Relaxed surfaces of MgTa2Sr3O9 (P21/c)

Miller indices refer to the conventional cell with roughly a = 13.9 Å, b = 5.7 Å, c = 9.8 Å, beta = 90.1°. A slab's termination, or an adsorbate's site, needn't be the most stable one. Unless it was free, the lattice is the bulk crystal's, which may come from another functional.

A (10-1) slab (8 Mg, 72 O, 24 Sr and 16 Ta atoms), relaxed in r2SCAN:
120
Lattice="5.6465 0 0 0 17.0155 0 0 0 31.4122" pbc="T T F"
O 2.838 3.137 7.73
O 0.032 5.308 7.667
O 5.638 11.045 7.702
Sr 5.619 2.913 7.917
Sr 2.783 5.496 7.933
Sr 5.643 8.716 8.068
O 1.411 7.103 9.275
O 4.216 7.101 9.252
O 1.349 1.458 9.471
O 4.279 1.47 9.493
Ta 5.639 11.41 9.476
Ta 2.804 2.638 9.585
Ta 5.623 5.768 9.615
O 1.426 12.771 9.668
O 4.204 12.765 9.681
O 1.408 4.278 9.836
O 4.216 4.302 9.832
Mg 2.812 8.539 9.871
O 1.323 9.9 9.852
O 4.308 9.902 9.857
Mg 5.631 16.946 9.866
Ta 2.811 14.201 9.963
O 1.436 15.528 9.988
O 4.183 15.533 9.982
O 0.025 6.046 11.535
Sr 2.805 11.265 11.535
O 2.838 2.558 11.645
Sr 5.598 2.892 11.698
Sr 2.744 5.633 11.745
Sr 5.613 8.644 11.708
O 0.026 11.539 11.747
Sr 5.617 14.13 11.699
Sr 2.779 16.99 11.692
O 0.026 0.378 11.789
O 2.839 8.183 11.779
O 2.827 13.896 11.768
O 1.35 4.13 13.417
O 4.118 4.326 13.421
O 1.322 9.801 13.537
O 4.116 10.022 13.497
O 1.272 15.558 13.49
O 4.142 15.801 13.508
Ta 2.829 2.923 13.736
Mg 0.009 5.702 13.677
Ta 2.844 8.444 13.694
Ta 0.031 11.43 13.733
Ta 0 16.964 13.656
Mg 2.84 14.203 13.786
O 1.533 1.348 13.912
O 4.345 1.568 13.918
O 1.509 12.619 13.944
O 4.404 12.856 13.93
O 1.562 7.023 13.956
O 4.325 7.244 13.953
O 2.789 3.183 15.63
O 5.593 11.011 15.634
Sr 2.901 0.036 15.718
Sr 0.092 2.843 15.717
Sr 2.915 5.706 15.696
Sr 0.077 8.512 15.694
O 2.815 8.79 15.722
Sr 2.937 11.398 15.692
Sr 0.114 14.166 15.721
O 5.638 16.774 15.69
O 5.612 5.366 15.782
O 2.77 14.554 15.779
O 1.502 1.305 17.459
O 4.385 1.526 17.457
O 1.521 6.98 17.494
O 4.357 7.201 17.5
O 1.581 12.708 17.482
O 4.333 12.946 17.468
Mg 0.017 11.361 17.626
Ta 0.021 0.104 17.718
Mg 2.832 2.847 17.735
Ta 0.006 5.626 17.676
Ta 2.854 14.135 17.679
Ta 2.823 8.6 17.757
O 1.319 9.763 17.904
O 4.095 10.006 17.922
O 1.292 15.542 17.915
O 4.145 15.763 17.876
O 1.295 4.223 17.991
O 4.173 4.419 17.995
O 0.016 0.365 19.633
O 2.849 8.171 19.623
O 0.003 11.668 19.644
Sr 5.567 2.916 19.667
Sr 2.774 5.657 19.715
Sr 5.602 8.575 19.72
Sr 2.794 11.434 19.713
O 2.85 14.025 19.665
Sr 2.79 16.921 19.704
O 0.015 5.991 19.767
O 2.848 2.503 19.878
Sr 5.628 14.299 19.878
O 1.36 10.031 21.431
O 4.259 10.037 21.424
Ta 5.634 11.364 21.449
Mg 5.635 0.01 21.541
Mg 2.808 8.618 21.546
O 1.392 4.247 21.58
O 4.231 4.27 21.576
O 1.485 15.662 21.556
O 4.146 15.664 21.56
O 1.38 12.799 21.732
O 4.25 12.793 21.745
Ta 2.8 2.781 21.797
Ta 5.627 5.911 21.827
O 1.455 7.079 21.919
O 4.173 7.091 21.941
Ta 2.815 14.154 21.936
O 4.234 1.446 22.138
O 1.393 1.448 22.16
Sr 2.82 16.848 23.345
Sr 5.606 3.053 23.479
Sr 2.796 5.636 23.496
O 2.855 3.241 23.745
O 0.015 5.411 23.682
O 2.815 14.52 23.71

A (10-1) slab (8 Mg, 72 O, 24 Sr and 16 Ta atoms), relaxed in r2SCAN with the first 60 atoms held:
120
Lattice="5.6465 0 0 0 17.0155 0 0 0 29.6655" pbc="T T F"
O 1.565 1.349 11.722
O 4.334 1.591 11.71
O 1.498 6.925 11.691
O 4.376 7.153 11.693
O 1.522 12.647 11.704
O 4.343 12.871 11.715
Mg 0 0 11.93
Ta 2.838 2.781 11.866
Mg 2.823 8.508 11.93
Ta 5.64 11.267 11.898
Ta 0.006 5.749 11.961
Ta 2.808 14.235 11.993
O 1.303 4.145 12.145
O 1.312 15.424 12.15
O 4.081 15.667 12.137
O 4.124 4.369 12.156
O 1.271 9.862 12.166
O 4.149 10.09 12.168
O 2.858 2.539 13.923
Sr 5.579 2.866 13.917
Sr 2.74 5.682 13.935
O 0.036 5.968 13.868
Sr 5.563 8.512 13.916
Sr 2.756 11.327 13.933
O 0.035 11.654 13.928
O 2.859 13.862 13.872
Sr 5.549 14.216 13.949
Sr 2.726 16.993 13.902
O 0.035 0.332 13.978
O 2.86 8.225 13.983
O 1.326 4.103 15.683
O 4.094 4.331 15.685
O 1.301 9.825 15.695
O 4.127 10.049 15.706
O 1.258 15.542 15.714
O 4.135 15.785 15.701
Mg 0 5.686 15.921
Ta 2.829 8.445 15.89
Mg 2.823 14.193 15.921
Ta 5.631 16.974 15.858
Ta 2.817 2.927 15.952
Ta 0.015 11.412 15.984
O 1.52 1.323 16.136
O 4.345 1.546 16.147
O 1.511 12.602 16.141
O 4.389 12.844 16.128
O 1.552 7.04 16.157
O 4.321 7.268 16.159
Sr 2.891 0.044 17.909
Sr 0.083 2.859 17.926
O 2.787 3.146 17.859
Sr 2.906 5.689 17.907
Sr 0.067 8.505 17.925
O 2.788 8.832 17.919
O 5.611 11.039 17.864
Sr 2.92 11.393 17.94
Sr 0.097 14.171 17.893
O 5.611 16.732 17.914
O 5.61 5.403 17.974
O 2.788 14.525 17.97
O 1.427 15.564 7.681
O 4.242 15.574 7.724
O 1.391 4.303 7.82
O 4.289 4.298 7.785
O 4.218 9.844 7.843
O 1.46 9.851 7.836
Mg 2.849 2.842 7.959
Ta 0.011 5.545 8.027
Mg 0.015 11.308 7.958
Ta 2.836 14.183 8.043
O 1.4 1.299 8.138
O 4.316 1.313 8.135
O 1.411 7.064 8.074
O 4.252 7.062 8.074
Ta 2.835 8.589 8.059
O 1.48 12.833 8.119
O 4.194 12.839 8.114
Ta 0.03 16.974 8.077
Sr 0.052 2.766 9.773
Sr 2.846 5.663 9.798
Sr 0.024 8.548 9.784
Sr 2.852 11.318 9.761
Sr 0.03 14.045 9.847
Sr 2.881 0.112 9.87
O 5.628 5.365 9.913
O 2.82 8.716 9.902
O 2.812 14.502 9.904
O 0.019 16.641 9.891
O 2.814 3.118 9.978
O 5.631 11.12 9.984
O 1.532 1.215 19.728
O 4.405 1.541 19.745
O 1.604 6.926 19.694
O 4.409 7.306 19.714
O 4.357 12.989 19.724
O 1.573 12.684 19.752
Mg 2.788 2.893 19.935
Ta 5.614 5.644 19.919
Mg 5.619 11.311 19.935
Ta 2.823 14.179 19.911
Ta 5.64 0.051 19.981
Ta 2.793 8.555 19.981
O 1.183 4.152 20.126
O 4.062 4.522 20.088
O 1.246 9.685 20.059
O 4.004 10.053 20.112
O 1.184 15.431 20.124
O 4.025 15.832 20.12
Sr 5.408 2.852 21.749
Sr 2.611 11.424 21.738
Sr 5.579 13.843 21.746
Sr 2.757 0.355 21.764
Sr 2.645 5.549 21.791
Sr 5.512 8.639 21.791
O 0.045 0.328 21.888
O 0.071 6.019 21.867
O 2.851 8.221 21.881
O 2.885 13.927 21.872
O 2.945 2.736 22.034
O 0.131 11.458 22.025

A (211) slab (12 Mg, 108 O, 36 Sr and 24 Ta atoms), relaxed in r2SCAN with the first 84 atoms held:
180
Lattice="11.2901 0 0 -5.6014 16.9763 0 0 0 27.5328" pbc="T T F"
Sr 2.865 0.115 11.702
O 2.564 2.936 11.713
Sr 5.725 2.997 11.717
O 8.466 3.175 11.705
Sr 8.559 5.764 11.676
Sr 0.099 8.615 11.734
O 5.744 11.111 11.711
O 0.325 11.34 11.711
Sr 2.914 11.455 11.709
Sr 5.754 14.268 11.705
O 0.287 0.045 11.766
Sr 8.443 0.048 11.797
O 0.076 5.489 11.826
Sr 2.817 5.667 11.814
O 5.978 5.728 11.818
Sr 5.677 8.548 11.83
O 8.255 8.619 11.765
O 2.823 8.849 11.768
Sr -2.814 11.372 11.826
Sr 0.026 14.185 11.822
O 2.616 14.3 11.82
O -2.803 14.529 11.82
O 0.117 16.792 11.764
Sr -0.017 2.9 11.855
O 9.804 1.329 13.512
O 4.149 7.034 13.527
O -1.516 12.743 13.536
O 4.124 1.294 13.562
O 6.897 1.63 13.573
O 4.463 4.237 13.609
O -1.531 6.999 13.577
O 1.306 7.322 13.612
O -1.227 9.792 13.59
O 4.092 12.707 13.588
O -4.3 13.035 13.621
O 4.461 15.497 13.608
Ta 0.054 5.676 13.738
Ta 5.714 5.691 13.717
Ta -2.77 14.187 13.708
Ta 2.869 14.181 13.716
Ta 0.004 0.163 13.816
Ta 5.664 0.178 13.794
Mg 2.859 2.927 13.766
Mg 8.504 2.927 13.766
Ta -2.752 8.65 13.816
Ta 2.887 8.644 13.825
Mg 0.058 11.415 13.766
Mg 5.703 11.415 13.766
O 1.255 1.617 13.924
O 6.946 7.334 13.925
O 4.417 9.795 13.912
O 7.314 10.123 13.945
O 1.344 13.038 13.943
O -1.19 15.508 13.921
O -1.179 4.224 13.96
O 7.204 4.525 14.02
O 1.594 4.56 13.97
O 1.633 10.087 13.996
O -4.032 15.796 14.006
O 1.648 15.831 13.956
O 11.03 0.126 15.715
Sr 2.901 0.187 15.719
O 5.642 0.365 15.707
Sr 5.735 2.954 15.678
Sr 8.565 5.806 15.736
O 2.92 8.302 15.713
O -2.499 8.531 15.713
Sr 0.09 8.645 15.71
Sr 2.931 11.458 15.706
Sr 5.73 14.282 15.703
O 8.542 2.679 15.828
Sr -0.007 2.857 15.816
O 3.154 2.918 15.819
Sr 2.853 5.739 15.831
O 5.431 5.81 15.766
O -0.001 6.039 15.769
Sr 5.652 8.562 15.828
Sr -2.798 11.375 15.824
O -0.208 11.49 15.821
O 5.663 11.719 15.822
O -2.707 13.982 15.765
Sr 0.018 14.215 15.799
O 3.152 14.211 15.768
Sr 8.449 0.09 15.856
O 8.347 8.486 7.741
O 11.069 0.35 7.813
O 5.587 0.403 7.829
O 8.534 2.522 7.849
O 3.126 2.703 7.794
O 3.137 8.223 7.763
Sr 2.943 0.21 7.998
Sr 8.518 0.159 8.046
Sr -0.146 2.779 8.033
Sr 5.681 2.77 8.06
Sr 5.791 8.534 8.102
Sr 2.891 5.855 8.208
O 1.405 4.296 9.361
Ta -2.682 8.504 9.53
O 7.005 10.056 9.493
O -4.14 15.706 9.51
O 1.513 15.654 9.521
O 1.455 1.491 9.646
O 6.971 4.222 9.571
O -1.367 4.299 9.595
Ta 2.814 8.634 9.56
O 1.366 9.909 9.583
O 4.308 10.015 9.574
O 1.446 12.689 9.623
O -1.424 15.753 9.639
Ta 8.49 3.056 9.746
Ta 0.105 16.882 9.68
Ta 5.699 16.916 9.669
Ta 2.816 2.963 9.75
O 4.196 4.379 9.758
O 7.067 7.28 9.762
O 4.244 15.712 9.846
O 7.086 1.443 9.929
Mg 0.003 5.797 9.896
Mg 5.763 5.812 9.947
O 1.608 7.078 9.855
O 4.31 7.191 9.85
O -1.396 10.042 9.908
Ta 0.044 11.466 9.903
Ta 5.74 11.479 9.927
Mg 2.839 14.122 9.862
Mg -2.75 14.19 9.888
O 4.282 1.549 9.985
O 9.947 1.525 9.999
O -1.354 7.22 9.989
O -4.2 12.799 9.986
O -1.301 12.803 10.017
O 4.332 12.785 9.983
O 1.436 4.305 17.548
O 7.061 4.329 17.534
O 1.417 10.028 17.516
O 4.317 10.031 17.546
O 1.47 15.611 17.543
Mg 11.245 0.042 17.585
Mg 5.715 0.057 17.637
O -1.368 4.411 17.604
Mg 2.867 8.64 17.645
O 7.074 10.046 17.55
Ta 0.073 11.364 17.629
Ta 5.666 11.351 17.606
O 1.513 12.788 17.625
O 7.163 7.118 17.687
Mg -2.722 8.709 17.671
O -4.193 15.639 17.683
O -1.491 15.752 17.677
O 1.522 1.475 17.774
Ta 8.518 2.798 17.786
Ta 2.902 2.891 17.782
O 4.339 15.551 17.771
O 7.085 1.555 17.938
O 4.263 4.363 17.887
Ta 0.012 5.948 17.852
Ta 5.707 5.915 17.864
O 1.54 7.078 17.893
O -1.33 10.141 17.909
O -1.249 12.922 17.95
O 10.037 1.632 17.962
O 4.257 7.124 18.023
O -1.396 7.176 18.012
O -4.192 12.815 17.958
O 4.401 12.774 18.04
Ta -2.698 14.196 17.973
Ta 2.799 14.326 18.003
O 4.313 1.559 18.172
Sr 2.827 -0.001 19.325
Sr 5.615 14.296 19.43
Sr 0.037 3.085 19.472
Sr 5.864 3.075 19.499
Sr 2.775 5.644 19.535
Sr 8.49 5.695 19.487
O 2.592 3.151 19.739
O 8.474 3.332 19.684
O 0.131 5.451 19.704
O 5.939 5.504 19.72
O 3.059 14.344 19.791
O -3.02 14.607 19.769

A (100) slab (4 Mg, 36 O, 12 Sr and 8 Ta atoms), relaxed in r2SCAN:
60
Lattice="5.6465 0 0 0 9.7767 0 0 0 29.2932" pbc="T T F"
Mg 2.985 4.86 8.285
O 2.525 3.089 8.575
O 5.276 7.899 8.726
O 4.749 5.135 8.815
Sr 0.022 2.813 8.884
O 4.207 0.837 9.016
O 1.781 6.047 9.04
Sr 2.841 8.378 8.99
O 1.404 0.641 9.191
Ta 0.046 6.516 9.836
Ta 2.795 1.661 9.899
O 4.233 2.754 10.979
O 4.069 7.247 10.994
O 1.444 2.644 11.147
O 1.269 7.636 11.114
Sr 5.575 9.759 11.111
O 2.952 0.161 11.356
Sr 2.806 4.909 11.422
O 0.122 5.087 11.405
Ta 5.607 3.303 12.401
Ta 2.819 8.158 12.392
O 5.578 1.548 13.177
O 2.695 6.466 13.309
O 4.332 8.715 13.417
Sr 2.739 1.657 13.507
O 4.147 3.939 13.493
Sr 0.048 6.561 13.525
O 1.563 8.949 13.603
O 1.281 3.959 13.658
Mg 5.618 0.05 14.576
Mg 2.794 4.933 14.717
O 4.105 1.023 15.635
O 4.386 5.811 15.69
O 1.324 1.043 15.8
Sr 5.562 3.325 15.787
Sr 2.871 8.198 15.768
O 1.509 6.044 15.876
O 5.518 8.293 15.984
O 2.755 3.434 16.116
Ta 2.783 1.68 16.893
Ta 5.642 6.601 16.901
Sr 5.629 0.074 17.871
O 0.128 4.821 17.937
O 2.945 9.673 17.889
O 4.267 2.338 18.146
Sr 2.752 5 18.182
O 4.092 7.123 18.18
O 1.41 2.229 18.314
O 1.245 7.512 18.299
Ta 5.618 3.322 19.394
Ta 2.869 8.243 19.458
O 4.227 4.342 20.102
O 1.384 4.146 20.277
Sr 0.018 6.381 20.303
O 4.604 8.712 20.253
Sr 2.845 2.169 20.409
O 1.926 9.624 20.478
O 2.453 6.86 20.568
O 5.349 1.893 20.718
Mg 0.162 0.123 21.008

A (110) slab (8 Mg, 72 O, 24 Sr and 16 Ta atoms), relaxed in r2SCAN with the first 51 atoms held:
120
Lattice="9.7767 0 0 0.0471 14.9968 0 0 0 27.0135" pbc="T T F"
O 5.501 3.813 11.447
O 6.034 11.262 11.383
Sr 6.531 1.15 11.647
O 6.417 8.349 11.577
Sr 1.67 8.68 11.645
O 1.863 1.313 11.764
O 7.486 5.767 11.97
O 7.273 13.681 12.139
Mg 0.024 2.184 12.157
O 2.598 5.683 12.175
Mg 4.935 9.682 12.157
O 2.385 13.597 12.344
O 7.961 3.054 12.55
Sr 3.292 3.218 12.667
Sr 8.201 10.683 12.669
O 3.454 11.015 12.737
O 4.323 0.554 12.866
O 3.837 8.102 12.931
Ta 6.53 4.251 13.004
Ta 1.704 11.757 12.984
O 9.211 0.448 13.127
O 8.725 8.027 13.116
O 9.662 12.682 13.338
Sr 9.792 5.413 13.397
Sr 4.967 12.938 13.408
O 5.097 5.646 13.526
O 0.995 10.118 13.692
O 0.743 3.009 13.923
Ta 3.278 6.555 13.917
Ta 8.229 14.045 13.937
O 5.883 10.002 13.977
O 5.631 2.944 14.083
O 1.528 7.259 14.258
Sr 1.643 0.024 14.416
O 6.751 0.222 14.447
Sr 6.559 7.544 14.44
O 7.606 4.878 14.659
O 7.153 12.441 14.685
Mg 4.912 1.121 14.772
Mg 0.047 8.619 14.772
O 2.718 4.797 14.86
O 2.265 12.36 14.886
O 3.072 2.019 15.098
Sr 8.181 2.217 15.128
Sr 3.312 9.694 15.104
O 8.342 9.979 15.287
O 4.24 14.294 15.462
Ta 1.642 3.193 15.608
O 3.987 7.236 15.568
Ta 6.593 10.683 15.627
O 9.128 14.229 15.621
O 9.331 1.345 7.635
O 3.743 10.321 7.776
Sr 0.041 7.394 8.519
O 4.796 7.812 8.567
Ta 7.987 1.23 8.827
O 0.607 5.065 8.771
Ta 3.267 8.887 8.771
O 1.294 9.427 8.814
O 5.84 12.026 8.817
O 6.738 2.661 8.976
Sr 6.344 9.61 9.249
Sr 1.592 1.969 9.263
O 7.304 14.6 9.405
O 7.678 6.858 9.508
Sr 3.417 12.105 9.539
Mg 4.89 3.14 9.704
O 3.234 4.222 9.73
O 2.426 7.069 9.663
Mg 0.043 10.679 9.743
O 2.216 14.442 9.749
Sr 8.322 4.468 10.023
O 8.417 12.055 10.041
O 4.132 1.469 10.19
O 9.012 1.547 10.345
Ta 1.73 5.295 10.283
Ta 6.609 12.753 10.308
O 3.807 9.582 10.415
O 8.811 9.203 10.476
Sr 4.858 6.533 10.757
O 4.85 13.74 10.807
O 0.183 6.618 11.026
Sr 0.115 13.914 11.004
O 1.183 11.395 11.135
Ta 3.302 0.065 11.235
O 0.739 3.863 11.165
Ta 8.145 7.551 11.303
O 8.733 7.152 15.836
O 4.79 11.615 15.943
Sr 4.867 4.346 16.032
O 0.083 4.518 16.115
Sr 9.812 11.715 16.321
O 0.643 1.738 16.402
O 1.245 9.105 16.357
Ta 3.288 13.001 16.609
O 5.587 1.529 16.683
Ta 8.141 5.516 16.655
O 6.13 9.144 16.74
Sr 6.493 13.873 16.732
O 6.294 6.215 16.895
O 1.834 14.203 17.122
Mg 0.004 0.131 17.2
Mg 4.96 7.697 17.212
O 7.313 3.619 17.296
O 2.684 3.679 17.256
Sr 1.525 6.079 17.283
O 7.19 11.606 17.293
O 2.642 11.332 17.483
Sr 3.357 1.304 17.794
Sr 8.517 8.556 17.886
O 8 0.64 18.019
O 4.452 13.411 18.049
Ta 6.704 2.019 18.081
Ta 1.779 9.468 18.102
O 8.852 6.037 18.246
O 3.719 8.899 18.21
Sr 5.014 10.983 18.398
O 0.254 10.478 18.521
O 1.142 7.9 18.822
O 5.426 2.04 19.347

A (010) slab (8 Mg, 72 O, 24 Sr and 16 Ta atoms), relaxed in r2SCAN with the first 48 atoms held:
120
Lattice="9.7767 0 0 0.0471 13.8932 0 0 0 26.8922" pbc="T T F"
Sr 1.67 12.773 11.937
Mg 4.888 0 12.034
Ta 1.657 2.234 12.019
O 9.615 3.224 11.999
Sr 4.92 3.488 11.967
Ta 8.182 4.712 12.04
Mg 4.912 6.947 12.034
O 3.072 7.901 11.998
Sr 8.181 8.097 11.951
Ta 1.642 9.181 12.028
Ta 8.166 11.659 12.05
O 6.417 12.44 11.999
Sr 8.153 1.121 12.132
O 3.407 1.454 12.07
Sr 1.643 5.797 12.117
O 6.751 5.992 12.071
Sr 4.904 10.406 12.102
O 0.209 10.67 12.069
O 0.948 0.982 13.292
O 7.106 3.508 13.338
O 0.612 8.189 13.305
O 7.486 10.196 13.336
O 3.837 12.721 13.346
O 4.193 5.517 13.36
O 9.081 5.517 13.532
O 8.725 12.721 13.546
O 5.836 0.982 13.6
O 2.217 3.508 13.554
O 5.501 8.189 13.587
O 2.598 10.196 13.557
Sr 3.265 1.121 14.761
O 8.295 1.454 14.822
Sr 6.531 5.797 14.775
O 1.863 5.992 14.821
Sr 9.792 10.406 14.79
O 5.097 10.67 14.823
Ta 3.278 11.659 14.843
Mg 0 0 14.858
Ta 6.546 2.234 14.873
O 4.727 3.224 14.893
Sr 0.032 3.488 14.925
Ta 3.293 4.712 14.852
Mg 0.024 6.947 14.858
O 7.961 7.901 14.894
Sr 3.292 8.097 14.941
Ta 6.53 9.181 14.864
O 1.528 12.44 14.893
Sr 6.559 12.773 14.955
O 4.148 5.55 7.801
O 4.005 12.621 7.803
O 5.798 0.987 8.08
O 5.599 8.044 8.098
O 2.278 3.181 8.216
O 2.346 10.079 8.227
Sr 3.351 1.049 8.783
Sr 3.275 7.945 8.931
O 8.385 1.527 9.045
Ta 3.157 4.648 9.036
O 1.62 5.891 9.024
Ta 3.152 11.6 9.043
Sr 6.158 5.783 9.145
O 8.195 8.159 9.063
O 1.433 12.592 9.127
Ta 6.521 2.125 9.31
O 4.936 3.302 9.322
Ta 6.46 9.105 9.306
Sr 0.164 10.409 9.3
O 5.086 10.51 9.318
Sr 6.157 12.724 9.324
Mg 9.754 0.092 9.422
Sr 0.161 3.477 9.403
Mg 9.797 6.992 9.409
O 7.386 3.757 10.351
O 7.648 10.512 10.359
O 1.109 1.245 10.458
O 4.172 5.726 10.486
O 0.79 8.377 10.494
O 3.96 12.888 10.464
O 8.86 12.938 10.749
O 6.088 1.134 10.804
O 9.182 5.758 10.752
O 5.869 8.274 10.833
O 2.297 3.744 10.862
O 2.601 10.513 10.875
O 7.186 3.744 16.03
O 7.489 10.513 16.017
O 1.2 1.134 16.088
O 4.293 5.758 16.14
O 0.98 8.274 16.059
O 3.972 12.938 16.143
O 5.998 1.245 16.434
O 9.061 5.726 16.406
O 5.678 8.377 16.398
O 8.849 12.888 16.428
O 2.498 3.757 16.541
O 2.76 10.512 16.533
Mg 4.866 0.092 17.47
Sr 5.049 3.477 17.489
Mg 4.908 6.992 17.483
Ta 1.633 2.125 17.582
O 0.048 3.302 17.57
Ta 1.572 9.105 17.586
Sr 5.052 10.409 17.593
O 0.198 10.51 17.575
Sr 1.269 12.724 17.568
Sr 1.269 5.783 17.747
O 3.497 1.527 17.848
O 3.307 8.159 17.829
Ta 8.041 11.6 17.849
O 6.322 12.592 17.765
Ta 8.046 4.648 17.856
O 6.508 5.891 17.868
Sr 8.164 7.945 17.961
Sr 8.239 1.049 18.109
O 7.167 3.181 18.676
O 7.234 10.079 18.665
O 0.909 0.987 18.812
O 0.711 8.044 18.794
O 9.036 5.55 19.091
O 8.893 12.621 19.089

A (201) slab (8 Mg, 72 O, 24 Sr and 16 Ta atoms), relaxed in r2SCAN with the first 48 atoms held:
120
Lattice="5.6465 0 0 0 23.9482 0 0 0 26.8804" pbc="T T F"
O 2.788 5.962 11.718
O 2.788 13.995 11.698
O 2.787 21.867 11.733
Ta 2.817 19.959 11.945
Sr 5.563 1.957 12.025
Sr 0.067 5.966 12.045
Ta 2.808 8.017 11.967
Sr 5.549 9.973 11.993
Mg 2.823 11.945 12.022
Sr 5.579 17.924 11.999
Sr 0.083 21.933 12.019
Mg 2.823 23.919 12.022
Ta 2.829 3.931 12.099
Sr 0.097 13.917 12.051
Ta 2.838 15.873 12.077
O 2.86 2.023 12.312
O 2.859 9.895 12.347
O 2.858 17.928 12.326
O 4.321 4.196 13.276
O 4.343 7.734 13.33
O 4.334 15.712 13.266
O 4.345 20.149 13.326
O 4.389 12.148 13.372
O 4.376 23.678 13.376
O 1.552 4.193 13.505
O 1.565 15.724 13.509
O 1.522 7.722 13.554
O 1.511 12.159 13.614
O 1.52 20.137 13.55
O 1.498 23.675 13.604
O 0.035 17.976 14.533
O 0.036 1.9 14.569
O 0.035 9.943 14.554
Ta 0.015 11.999 14.803
Sr 2.92 13.954 14.829
Sr 2.891 21.906 14.835
Ta 0.006 23.941 14.781
Sr 2.74 1.966 14.855
Mg 0 3.952 14.858
Sr 2.906 5.939 14.861
Ta 5.64 7.912 14.935
Sr 2.756 9.947 14.881
Mg 0 15.927 14.858
Sr 2.726 17.899 14.887
Ta 5.631 19.854 14.913
O 5.61 6.005 15.148
O 5.611 13.877 15.183
O 5.611 21.91 15.162
O 4.285 4.026 7.861
O 4.246 15.839 7.895
O 1.567 4.029 8.011
O 1.538 15.771 8.007
O 1.68 23.85 8.131
O 1.72 11.983 8.163
Sr 2.915 2.124 8.791
O 5.505 9.965 8.819
O 0.116 18.021 8.934
Ta 0.045 4.046 9.024
Sr 2.924 14.039 9.029
Ta 0.034 16.049 9.001
Sr 2.844 17.582 8.988
O 0.024 1.923 9.115
Sr 2.917 5.652 9.175
Sr 2.887 10.1 9.239
O 5.525 21.921 9.16
O 0.024 6.037 9.327
Ta 0.222 11.898 9.283
Sr 2.946 22.096 9.294
Ta 0.213 23.943 9.292
Mg 5.606 8.025 9.414
O 5.614 13.851 9.409
Mg 5.589 19.9 9.435
O 4.028 0.075 10.154
O 4.121 11.759 10.318
O 3.891 19.736 10.36
O 4.12 3.847 10.539
O 4.002 8.141 10.464
O 4.181 16.211 10.575
O 1.327 16.172 10.737
O 1.275 3.861 10.775
O 1.306 8.228 10.776
O 1.227 11.627 10.805
O 1.201 19.841 10.893
O 1.14 23.934 10.873
O 3.963 3.938 16.008
O 4.024 8.03 15.988
O 4.098 0.062 16.105
O 4.15 11.7 16.143
O 4.05 16.244 16.075
O 4.129 19.643 16.105
O 1.297 0.076 16.341
O 1.358 11.66 16.306
O 1.179 19.731 16.416
O 1.068 8.136 16.521
O 1.298 16.113 16.563
O 1.205 3.848 16.726
Mg 2.766 7.971 17.446
O 2.791 14.02 17.471
Mg 2.783 19.847 17.466
Ta 3.036 3.928 17.588
Sr 0.123 5.776 17.586
Ta 3.045 15.973 17.597
Sr 0.064 17.771 17.641
O 2.847 21.835 17.553
O 2.702 5.95 17.72
Sr 0.094 22.219 17.706
O 2.847 2 17.765
O 2.939 9.85 17.946
Sr 0.021 10.29 17.893
Ta 2.857 11.823 17.88
Sr 0.101 13.833 17.851
Ta 2.868 23.826 17.857
Sr 0.092 1.799 18.089
O 2.682 17.906 18.062
O 4.504 4.021 18.749
O 4.544 15.889 18.717
O 4.361 12.101 18.873
O 4.39 23.843 18.87
O 1.423 12.032 18.985
O 1.461 23.846 19.02
